Relaxed structures: P63/mmc Hf(0001) on Pm-3m RuAl(111)

7 cells of Hf(0001) on 4 of RuAl(111), with [1-540] along [10-1]; the film is strained by +0.1% and +0.1% in the plane and +0.0% along its normal. The learned potential PET-MAD placed the film on the substrate, for up to three pairs of terminations. DFT then relaxed up to 6 Å on each side of the interface, with the rest of the substrate held and the rest of the film rigid, and the same atoms of each slab alone.

The strained slab of P63/mmc Hf(0001) alone (Hf35), relaxed in r2SCAN+rVV10:
35
Lattice="8.4249 0 0 -4.2124 7.2962 0 0 0 23.04" pbc="T T F"
Hf 5.696 0.528 6.589
Hf 0.28 1.57 6.589
Hf 3.289 2.612 6.589
Hf 6.298 3.654 6.588
Hf 0.882 4.696 6.589
Hf 3.891 5.739 6.588
Hf -1.525 6.781 6.589
Hf 3.917 0.878 8.955
Hf 6.926 1.921 8.955
Hf 1.51 2.963 8.955
Hf 4.519 4.006 8.954
Hf -0.897 5.048 8.955
Hf 2.112 6.09 8.954
Hf -3.304 7.132 8.955
Hf 5.729 0.512 11.52
Hf 0.313 1.555 11.52
Hf 3.322 2.597 11.52
Hf -2.094 3.639 11.52
Hf 0.915 4.682 11.52
Hf 3.924 5.724 11.52
Hf -1.492 6.766 11.52
Hf 3.922 0.857 14.081
Hf 6.931 1.899 14.081
Hf 1.515 2.942 14.081
Hf 4.524 3.984 14.081
Hf -0.892 5.026 14.081
Hf 2.117 6.069 14.081
Hf -3.299 7.111 14.081
Hf 5.728 0.508 16.502
Hf 0.312 1.55 16.502
Hf 3.32 2.593 16.502
Hf -2.095 3.635 16.502
Hf 0.913 4.677 16.502
Hf 3.922 5.72 16.502
Hf -1.494 6.762 16.502

The interface (Al28Hf35Ru28), relaxed in r2SCAN+rVV10:
91
Lattice="8.4249 0 0 -4.2124 7.2962 0 0 0 35.84" pbc="T T F"
Ru -0.001 2.429 6.503
Ru 4.212 2.429 6.503
Ru -2.107 6.077 6.503
Ru 2.106 6.077 6.503
Al 2.105 1.214 7.199
Al 6.317 1.214 7.199
Al -0.002 4.862 7.199
Al 4.211 4.862 7.199
Ru 2.104 3.645 7.969
Ru 6.317 3.645 7.969
Ru -0.002 7.294 7.969
Ru 4.21 7.294 7.969
Al 0 2.432 8.929
Al 4.213 2.432 8.929
Al -2.106 6.08 8.929
Al 2.106 6.08 8.929
Ru 2.107 1.216 9.769
Ru 6.32 1.216 9.769
Ru 0.001 4.864 9.769
Ru 4.214 4.864 9.769
Al 0 0 10.588
Al 4.212 0 10.588
Al -2.106 3.648 10.588
Al 2.106 3.648 10.588
Ru 0 2.432 11.46
Ru 4.212 2.432 11.46
Ru -2.106 6.08 11.46
Ru 2.106 6.08 11.46
Al 0 4.865 12.306
Al 2.108 1.215 12.353
Al 6.318 1.215 12.352
Al 4.213 4.863 12.355
Ru 0 0 13.185
Ru 4.213 0.002 13.194
Ru 2.108 3.648 13.195
Ru 6.318 3.645 13.195
Al 0.001 2.415 14.064
Al 4.213 2.431 14.077
Al -2.116 6.087 14.061
Al 2.123 6.086 14.065
Ru 0.001 4.864 14.827
Ru 2.096 1.208 14.933
Ru 6.326 1.208 14.932
Ru 4.216 4.877 14.937
Al 4.206 0.013 15.766
Al 8.423 0 15.758
Al 2.127 3.643 15.764
Al 6.312 3.636 15.764
Ru 0.036 2.462 16.846
Ru 4.224 2.431 16.877
Ru -2.089 6.035 16.863
Ru 2.063 6.083 16.854
Al 0 4.859 17.14
Al 2.084 1.141 17.32
Al 6.405 1.23 17.318
Al 4.156 4.929 17.326
Hf 4.415 0.592 19.044
Hf 2.509 3.193 19.054
Hf 5.727 3.541 19.054
Hf -0.205 1.797 19.438
Hf 2.777 6.242 19.446
Hf -2.566 6.611 19.458
Hf 0.006 4.882 19.688
Hf 2.984 1.097 21.743
Hf 6.007 2.022 21.743
Hf 3.699 4.173 21.733
Hf 0.743 3.139 21.922
Hf -1.845 5.091 21.915
Hf 1.161 6.336 21.941
Hf 0.007 0.004 21.968
Hf 4.832 0.694 24.371
Hf -0.585 1.736 24.371
Hf 2.424 2.778 24.371
Hf 5.433 3.821 24.371
Hf 0.017 4.863 24.371
Hf 3.026 5.905 24.371
Hf -2.39 6.948 24.371
Hf 3.025 1.038 26.932
Hf 6.034 2.081 26.932
Hf 0.618 3.123 26.932
Hf 3.627 4.165 26.932
Hf -1.789 5.207 26.932
Hf 1.219 6.25 26.932
Hf -4.197 7.292 26.932
Hf 4.83 0.69 29.353
Hf -0.586 1.732 29.353
Hf 2.423 2.774 29.353
Hf 5.432 3.816 29.353
Hf 0.016 4.859 29.353
Hf 3.025 5.901 29.353
Hf -2.391 6.943 29.353
